Relaxed structures: P63mc BeO(11-20) on I23 Bi12GeO20(100)

5 cells of BeO(11-20) on 1 of Bi12GeO20(100), with [2-201] along [001]; the film is strained by +3.6% and −2.9% in the plane and +0.4% along its normal. The learned potential PET-MAD placed the film on the substrate, for up to three pairs of terminations. DFT then relaxed up to 6 Å on each side of the interface, with the rest of the substrate held and the rest of the film rigid, and the same atoms of each slab alone.

The strained slab of P63mc BeO(11-20) alone (120 Be and 120 O atoms), relaxed in r2SCAN+rVV10:
240
Lattice="10.1127 0 0 0 10.1127 0 0 0 28" pbc="T T F"
O 3.605 0.786 6.615
O 9.972 1.441 6.615
O 7.65 2.808 6.615
O 3.904 3.464 6.615
O 1.582 4.831 6.615
O 7.95 5.486 6.615
O 5.627 6.853 6.615
O 1.882 7.509 6.615
O 9.672 8.876 6.615
O 5.927 9.532 6.615
Be 9.117 0.182 6.788
Be 5.125 0.714 6.788
Be 3.05 2.204 6.788
Be 9.17 2.736 6.788
Be 7.095 4.227 6.788
Be 3.103 4.759 6.788
Be 1.027 6.249 6.788
Be 7.148 6.782 6.788
Be 5.072 8.272 6.788
Be 1.08 8.804 6.788
O 8.001 0.402 7.915
Be 0.833 1.249 7.88
O 5.619 1.739 7.915
Be 7.219 1.914 7.88
O 1.934 2.424 7.915
Be 4.879 3.272 7.88
O 9.664 3.761 7.915
Be 1.151 3.936 7.88
O 5.979 4.447 7.915
Be 8.924 5.294 7.88
O 3.597 5.784 7.915
Be 5.196 5.959 7.88
O 10.024 6.469 7.915
Be 2.856 7.317 7.88
O 7.642 7.806 7.915
Be 9.241 7.981 7.88
O 3.956 8.492 7.915
Be 6.901 9.339 7.881
O 1.574 9.829 7.915
Be 3.174 10.004 7.88
Be 8.917 0.225 9.294
O 3.595 0.724 9.28
Be 5.21 0.9 9.293
O 10.027 1.412 9.28
Be 2.85 2.248 9.294
O 7.64 2.747 9.28
Be 9.255 2.922 9.293
O 3.96 3.435 9.28
Be 6.895 4.27 9.294
O 1.572 4.769 9.28
Be 3.187 4.945 9.293
O 8.005 5.457 9.28
Be 0.827 6.293 9.294
O 5.617 6.792 9.28
Be 7.233 6.968 9.293
O 1.937 7.48 9.28
Be 4.872 8.315 9.294
O 9.662 8.814 9.28
Be 1.165 8.99 9.293
O 5.982 9.502 9.28
O 8 0.402 10.627
Be 0.825 1.237 10.623
O 5.62 1.74 10.627
Be 7.234 1.913 10.623
O 1.932 2.424 10.627
Be 4.87 3.26 10.623
O 9.665 3.763 10.627
Be 1.166 3.935 10.623
O 5.977 4.447 10.627
Be 8.915 5.282 10.623
O 3.597 5.785 10.627
Be 5.211 5.958 10.623
O 10.022 6.469 10.627
Be 2.848 7.305 10.623
O 7.642 7.808 10.627
Be 9.256 7.98 10.623
O 3.955 8.492 10.627
Be 6.893 9.327 10.623
O 1.574 9.83 10.627
Be 3.188 10.003 10.623
Be 8.918 0.225 11.973
O 3.596 0.727 11.971
Be 5.212 0.901 11.972
O 10.022 1.413 11.973
Be 2.85 2.247 11.973
O 7.641 2.75 11.971
Be 9.257 2.923 11.972
O 3.954 3.435 11.973
Be 6.895 4.27 11.973
O 1.573 4.772 11.971
Be 3.19 4.946 11.972
O 7.999 5.458 11.973
Be 0.827 6.292 11.973
O 5.619 6.795 11.971
Be 7.235 6.968 11.972
O 1.932 7.48 11.973
Be 4.872 8.315 11.973
O 9.664 8.817 11.971
Be 1.167 8.991 11.972
O 5.977 9.503 11.973
O 7.999 0.402 13.323
Be 0.827 1.236 13.323
O 5.619 1.738 13.321
Be 7.235 1.912 13.322
O 1.932 2.424 13.323
Be 4.872 3.259 13.323
O 9.664 3.761 13.321
Be 1.167 3.935 13.322
O 5.977 4.447 13.323
Be 8.918 5.281 13.323
O 3.596 5.784 13.321
Be 5.212 5.957 13.322
O 10.022 6.469 13.323
Be 2.85 7.304 13.323
O 7.641 7.806 13.321
Be 9.257 7.98 13.322
O 3.954 8.492 13.323
Be 6.895 9.326 13.323
O 1.573 9.829 13.321
Be 3.19 10.002 13.322
Be 8.918 0.225 14.672
O 3.596 0.727 14.671
Be 5.212 0.901 14.671
O 10.022 1.413 14.672
Be 2.85 2.247 14.672
O 7.641 2.75 14.671
Be 9.257 2.923 14.671
O 3.954 3.435 14.672
Be 6.895 4.27 14.672
O 1.573 4.772 14.671
Be 3.19 4.946 14.671
O 7.999 5.458 14.672
Be 0.827 6.292 14.672
O 5.619 6.795 14.671
Be 7.235 6.968 14.671
O 1.932 7.48 14.672
Be 4.872 8.315 14.672
O 9.664 8.817 14.671
Be 1.167 8.991 14.671
O 5.977 9.503 14.672
O 7.999 0.402 16.022
Be 0.827 1.236 16.022
O 5.619 1.738 16.021
Be 7.235 1.912 16.021
O 1.932 2.424 16.022
Be 4.872 3.259 16.022
O 9.664 3.761 16.021
Be 1.167 3.935 16.021
O 5.977 4.447 16.022
Be 8.918 5.281 16.022
O 3.596 5.784 16.021
Be 5.212 5.957 16.021
O 10.022 6.469 16.022
Be 2.85 7.304 16.022
O 7.641 7.806 16.021
Be 9.257 7.98 16.021
O 3.954 8.492 16.022
Be 6.895 9.326 16.022
O 1.573 9.829 16.021
Be 3.19 10.002 16.021
Be 8.918 0.225 17.372
O 3.596 0.727 17.371
Be 5.212 0.901 17.371
O 10.022 1.413 17.372
Be 2.85 2.247 17.372
O 7.641 2.75 17.371
Be 9.257 2.923 17.371
O 3.954 3.435 17.372
Be 6.895 4.27 17.372
O 1.573 4.772 17.371
Be 3.19 4.946 17.371
O 7.999 5.458 17.372
Be 0.827 6.292 17.372
O 5.619 6.795 17.371
Be 7.235 6.968 17.371
O 1.932 7.48 17.372
Be 4.872 8.315 17.372
O 9.664 8.817 17.371
Be 1.167 8.991 17.371
O 5.977 9.503 17.372
O 8.006 0.402 18.714
Be 0.831 1.236 18.698
O 5.616 1.736 18.713
Be 7.233 1.908 18.698
O 1.938 2.424 18.714
Be 4.876 3.258 18.698
O 9.661 3.759 18.713
Be 1.165 3.93 18.698
O 5.983 4.447 18.714
Be 8.921 5.28 18.698
O 3.594 5.781 18.713
Be 5.21 5.953 18.698
O 10.028 6.469 18.714
Be 2.853 7.303 18.698
O 7.639 7.804 18.713
Be 9.255 7.975 18.698
O 3.961 8.492 18.714
Be 6.898 9.326 18.698
O 1.571 9.826 18.713
Be 3.187 9.998 18.698
Be 8.927 0.236 20.104
O 3.598 0.728 20.074
Be 5.199 0.9 20.104
O 10.023 1.414 20.075
Be 2.86 2.258 20.104
O 7.643 2.751 20.074
Be 9.244 2.923 20.104
O 3.956 3.437 20.075
Be 6.905 4.281 20.104
O 1.575 4.773 20.074
Be 3.176 4.945 20.104
O 8.001 5.459 20.075
Be 0.837 6.303 20.104
O 5.62 6.796 20.074
Be 7.221 6.968 20.104
O 1.933 7.482 20.075
Be 4.882 8.326 20.104
O 9.666 8.818 20.074
Be 1.153 8.99 20.104
O 5.978 9.504 20.075
Be 1.029 1.195 21.196
Be 7.148 1.726 21.197
Be 5.074 3.218 21.196
Be 1.081 3.748 21.197
Be 9.12 5.24 21.196
Be 5.126 5.771 21.197
Be 3.052 7.263 21.196
Be 9.171 7.793 21.197
Be 7.097 9.285 21.196
Be 3.103 9.816 21.197
O 7.953 0.432 21.375
O 5.627 1.798 21.373
O 1.885 2.454 21.375
O 9.672 3.82 21.373
O 5.93 4.477 21.375
O 3.605 5.843 21.373
O 9.975 6.5 21.375
O 7.65 7.865 21.373
O 3.908 8.522 21.375
O 1.582 9.888 21.373

The interface (120 Be, 48 Bi, 4 Ge and 200 O atoms), relaxed in r2SCAN+rVV10:
372
Lattice="10.1127 0 0 0 10.1127 0 0 0 50.4" pbc="T T F"
O 3.459 5.045 7.323
O 6.66 5.066 7.326
Bi 6.849 0.262 7.824
Bi 5 3.392 7.779
Bi 5.116 6.715 7.779
Bi 3.261 9.844 7.827
O 7.903 2.098 8.148
O 2.202 8.006 8.143
O 0.222 3.726 8.28
O 9.889 6.387 8.279
O 5.136 1.267 8.47
O 4.972 8.838 8.476
Bi 1.959 4.95 8.826
Bi 8.158 5.164 8.832
O 3.146 3.088 9.027
O 6.968 7.024 9.031
Bi 9.818 1.906 9.091
Bi 0.289 8.207 9.092
O 2.481 0.173 9.693
O 7.629 9.938 9.693
O 5.867 3.922 9.791
O 4.243 6.187 9.789
Bi 3.268 1.909 10.825
Bi 6.843 8.205 10.826
O 8.792 2.553 10.866
Ge 5.055 5.056 10.888
O 1.318 7.559 10.864
Bi 6.854 1.759 11.129
O 1.328 2.568 11.112
O 8.782 7.541 11.115
Bi 3.256 8.353 11.128
O 3.977 4.139 11.918
O 6.13 5.974 11.922
O 7.649 0.158 12.352
O 2.467 9.956 12.35
Bi 8.288 4.904 12.735
Bi 1.825 5.208 12.735
Bi 0.152 1.771 12.79
Bi 9.961 8.342 12.79
O 7.036 3.077 12.944
O 3.077 7.036 12.944
O 4.934 1.349 13.465
O 9.99 3.708 13.521
O 0.123 6.405 13.521
O 5.179 8.764 13.465
O 1.98 1.98 14.041
O 8.133 8.133 14.041
Bi 5.208 3.286 14.196
Bi 4.904 6.827 14.196
Bi 3.231 0.152 14.251
Bi 6.881 9.961 14.251
O 2.557 4.934 14.672
O 7.556 5.179 14.672
O 9.09 1.023 14.998
O 1.023 9.09 14.998
O 6.405 2.5 15.899
Bi 1.771 3.231 15.869
Bi 8.342 6.881 15.869
O 3.708 7.613 15.899
Ge 0 0 16.021
O 3.708 2.5 16.144
O 6.405 7.613 16.144
Bi 8.342 3.231 16.173
Bi 1.771 6.881 16.173
O 1.023 1.023 17.044
O 9.09 9.09 17.044
O 7.556 4.934 17.37
O 2.557 5.179 17.37
Bi 6.881 0.152 17.792
Bi 4.904 3.286 17.846
Bi 5.208 6.827 17.846
Bi 3.231 9.961 17.792
O 8.133 1.98 18.001
O 1.98 8.133 18.001
O 0.123 3.708 18.521
O 9.99 6.405 18.521
O 5.179 1.349 18.578
O 4.934 8.764 18.578
O 3.077 3.077 19.098
O 7.036 7.036 19.098
Bi 9.961 1.771 19.253
Bi 1.825 4.904 19.307
Bi 8.288 5.208 19.307
Bi 0.152 8.342 19.253
O 2.5 0.123 19.729
O 7.613 9.99 19.729
O 6.079 4.033 20.055
O 4.033 6.079 20.055
Bi 3.286 1.825 20.925
Bi 6.827 8.288 20.925
O 8.764 2.557 20.955
O 1.349 7.556 20.955
Ge 5.056 5.056 21.078
Bi 6.827 1.825 21.23
O 1.349 2.557 21.2
O 8.764 7.556 21.2
Bi 3.286 8.288 21.23
O 3.981 4.045 22.066
O 6.13 6.037 22.092
O 7.566 0.134 22.44
O 2.466 9.899 22.51
Bi 8.094 4.956 22.827
Bi 2.009 5.073 22.794
O 3.216 6.811 22.824
Bi 0.182 1.696 22.868
Bi 9.951 8.377 22.866
O 6.889 3.21 22.964
O 5.062 8.766 23.517
O 4.963 1.309 23.694
O 9.698 3.551 23.704
O 0.459 6.535 23.734
O 8.139 8.08 24.105
O 1.982 1.969 24.165
Bi 3.284 0.03 24.449
Bi 4.844 6.849 24.429
Bi 6.755 9.957 24.401
Bi 5.244 3.169 24.636
O 2.511 4.939 24.849
O 7.666 5.148 24.901
O 9.237 1.147 24.952
O 0.697 8.886 25.105
O 3.243 7.739 25.505
Bi 8.685 3.267 25.712
Bi 1.452 6.771 25.7
O 6.825 2.408 25.788
O 6.119 7.944 25.911
Bi 1.986 2.867 26.139
Bi 8.024 7.264 26.105
Ge 9.979 10.102 26.057
O 3.943 2.152 26.315
O 1.124 0.871 26.866
O 8.601 9.398 26.871
Be 4.099 2.233 28.131
Be 8.101 0.074 28.231
O 6.531 0.103 28.335
Be 1.849 0.727 28.304
O 8.841 1.535 28.317
O 4.876 3.598 28.348
O 2.518 2.228 28.395
O 8.552 4.186 28.365
O 0.794 5.526 28.367
O 4.527 6.226 28.375
O 6.893 7.524 28.402
O 0.546 8.192 28.355
O 2.838 9.603 28.366
Be 5.969 8.81 28.456
Be 7.962 2.737 28.591
Be 10.078 4.251 28.624
Be 4.01 4.806 28.6
Be 6.03 6.261 28.607
Be 10.083 6.803 28.628
Be 2.068 8.33 28.586
O 0.827 0.511 29.636
Be 6.114 0.993 29.579
O 4.53 1.224 29.58
Be 9.828 1.661 29.602
Be 5.784 3.697 29.645
Be 4.109 7.128 29.648
O 4.894 8.6 29.645
Be 0.055 9.142 29.627
O 8.577 9.28 29.645
Be 3.804 9.837 29.587
O 6.888 2.537 29.689
Be 2.109 3.043 29.668
O 0.477 3.224 29.676
O 2.87 4.577 29.683
Be 8.129 5.082 29.675
O 6.545 5.248 29.696
Be 1.79 5.741 29.674
O 8.943 6.579 29.684
O 2.51 7.266 29.683
Be 7.853 7.79 29.676
Be 8.154 0.013 30.99
O 6.54 0.188 31.011
Be 1.754 0.691 30.996
O 8.928 1.528 31.01
Be 4.123 2.027 30.963
O 2.502 2.214 31.023
Be 7.813 2.697 31.05
O 4.884 3.555 31.028
O 8.569 4.239 31.029
O 0.846 5.574 31.032
O 4.528 6.268 31.036
O 6.915 7.597 31.035
O 0.486 8.283 31.023
Be 5.801 8.796 31.024
O 2.871 9.625 31.017
Be 0.07 4.053 31.061
Be 3.788 4.74 31.061
Be 6.138 6.095 31.068
Be 9.859 6.771 31.071
Be 2.105 8.13 31.054
O 0.84 0.517 32.362
Be 6.134 1.02 32.354
O 4.525 1.206 32.352
Be 9.842 1.693 32.359
O 6.905 2.537 32.377
Be 2.102 3.039 32.367
O 0.482 3.22 32.375
Be 5.794 3.716 32.37
O 2.86 4.563 32.377
Be 8.16 5.074 32.378
O 6.551 5.244 32.38
Be 1.762 5.751 32.38
O 8.928 6.586 32.378
Be 4.122 7.108 32.374
O 2.506 7.27 32.376
Be 7.823 7.786 32.376
O 4.884 8.611 32.368
Be 0.071 9.129 32.364
O 8.57 9.296 32.363
Be 3.777 9.807 32.358
Be 8.164 0.018 33.716
O 6.548 0.192 33.716
Be 1.757 0.695 33.717
O 8.928 1.529 33.717
Be 4.119 2.041 33.716
O 2.503 2.215 33.716
Be 7.824 2.717 33.717
O 4.883 3.552 33.717
Be 0.074 4.064 33.716
O 8.57 4.237 33.716
Be 3.779 4.74 33.717
O 0.838 5.574 33.717
Be 6.142 6.086 33.716
O 4.525 6.26 33.716
Be 9.847 6.762 33.717
O 6.906 7.597 33.717
Be 2.097 8.109 33.716
O 0.48 8.282 33.716
Be 5.802 8.785 33.717
O 2.861 9.619 33.717
O 0.838 0.518 35.067
Be 6.142 1.03 35.066
O 4.525 1.203 35.066
Be 9.847 1.706 35.067
O 6.906 2.54 35.067
Be 2.097 3.052 35.066
O 0.48 3.226 35.066
Be 5.802 3.729 35.067
O 2.861 4.563 35.067
Be 8.164 5.075 35.066
O 6.548 5.248 35.066
Be 1.757 5.751 35.067
O 8.928 6.585 35.067
Be 4.119 7.097 35.066
O 2.503 7.271 35.066
Be 7.824 7.774 35.067
O 4.883 8.608 35.067
Be 0.074 9.12 35.066
O 8.57 9.294 35.066
Be 3.779 9.796 35.067
Be 8.164 0.018 36.416
O 6.548 0.192 36.415
Be 1.757 0.695 36.417
O 8.928 1.529 36.417
Be 4.119 2.041 36.416
O 2.503 2.215 36.415
Be 7.824 2.717 36.417
O 4.883 3.552 36.417
Be 0.074 4.064 36.416
O 8.57 4.237 36.415
Be 3.779 4.74 36.417
O 0.838 5.574 36.417
Be 6.142 6.086 36.416
O 4.525 6.26 36.415
Be 9.847 6.762 36.417
O 6.906 7.597 36.417
Be 2.097 8.109 36.416
O 0.48 8.282 36.415
Be 5.802 8.785 36.417
O 2.861 9.619 36.417
O 0.838 0.518 37.767
Be 6.142 1.03 37.766
O 4.525 1.203 37.765
Be 9.847 1.706 37.767
O 6.906 2.54 37.767
Be 2.097 3.052 37.766
O 0.48 3.226 37.765
Be 5.802 3.729 37.767
O 2.861 4.563 37.767
Be 8.164 5.075 37.766
O 6.548 5.248 37.765
Be 1.757 5.751 37.767
O 8.928 6.585 37.767
Be 4.119 7.097 37.766
O 2.503 7.271 37.765
Be 7.824 7.774 37.767
O 4.883 8.608 37.767
Be 0.074 9.12 37.766
O 8.57 9.294 37.765
Be 3.779 9.796 37.767
Be 8.164 0.018 39.116
O 6.548 0.192 39.115
Be 1.757 0.695 39.117
O 8.928 1.529 39.117
Be 4.119 2.041 39.116
O 2.503 2.215 39.115
Be 7.824 2.717 39.117
O 4.883 3.552 39.117
Be 0.074 4.064 39.116
O 8.57 4.237 39.115
Be 3.779 4.74 39.117
O 0.838 5.574 39.117
Be 6.142 6.086 39.116
O 4.525 6.26 39.115
Be 9.847 6.762 39.117
O 6.906 7.597 39.117
Be 2.097 8.109 39.116
O 0.48 8.282 39.115
Be 5.802 8.785 39.117
O 2.861 9.619 39.117
Be 6.139 1.034 40.442
Be 9.85 1.706 40.442
Be 2.094 3.057 40.442
Be 5.805 3.729 40.442
Be 8.162 5.079 40.442
Be 1.76 5.752 40.442
Be 4.117 7.102 40.442
Be 7.828 7.774 40.442
Be 0.072 9.124 40.442
Be 3.783 9.797 40.442
O 0.845 0.518 40.459
O 4.523 1.206 40.457
O 6.913 2.54 40.459
O 0.478 3.228 40.457
O 2.868 4.563 40.459
O 6.546 5.251 40.457
O 8.935 6.585 40.459
O 2.5 7.273 40.457
O 4.89 8.608 40.459
O 8.568 9.296 40.457
Be 8.15 0.019 41.848
O 6.55 0.191 41.818
Be 1.766 0.683 41.848
O 8.93 1.528 41.819
Be 4.105 2.042 41.848
O 2.505 2.214 41.818
Be 7.834 2.706 41.848
O 4.885 3.55 41.819
Be 0.06 4.064 41.848
O 8.572 4.236 41.818
Be 3.789 4.729 41.848
O 0.84 5.573 41.819
Be 6.128 6.087 41.848
O 4.527 6.259 41.818
Be 9.857 6.751 41.848
O 6.907 7.596 41.819
Be 2.083 8.109 41.848
O 0.482 8.281 41.818
Be 5.811 8.774 41.848
O 2.862 9.618 41.819
Be 6.055 1.216 42.941
Be 10.049 1.747 42.94
Be 2.01 3.239 42.941
Be 6.004 3.769 42.94
Be 8.078 5.261 42.941
Be 1.959 5.792 42.94
Be 4.032 7.284 42.941
Be 8.026 7.814 42.94
Be 10.1 9.306 42.941
Be 3.981 9.837 42.94
O 0.792 0.487 43.119
O 4.534 1.144 43.117
O 6.859 2.51 43.119
O 0.489 3.167 43.117
O 2.814 4.532 43.119
O 6.557 5.189 43.117
O 8.882 6.555 43.119
O 2.512 7.212 43.117
O 4.837 8.578 43.119
O 8.579 9.235 43.117
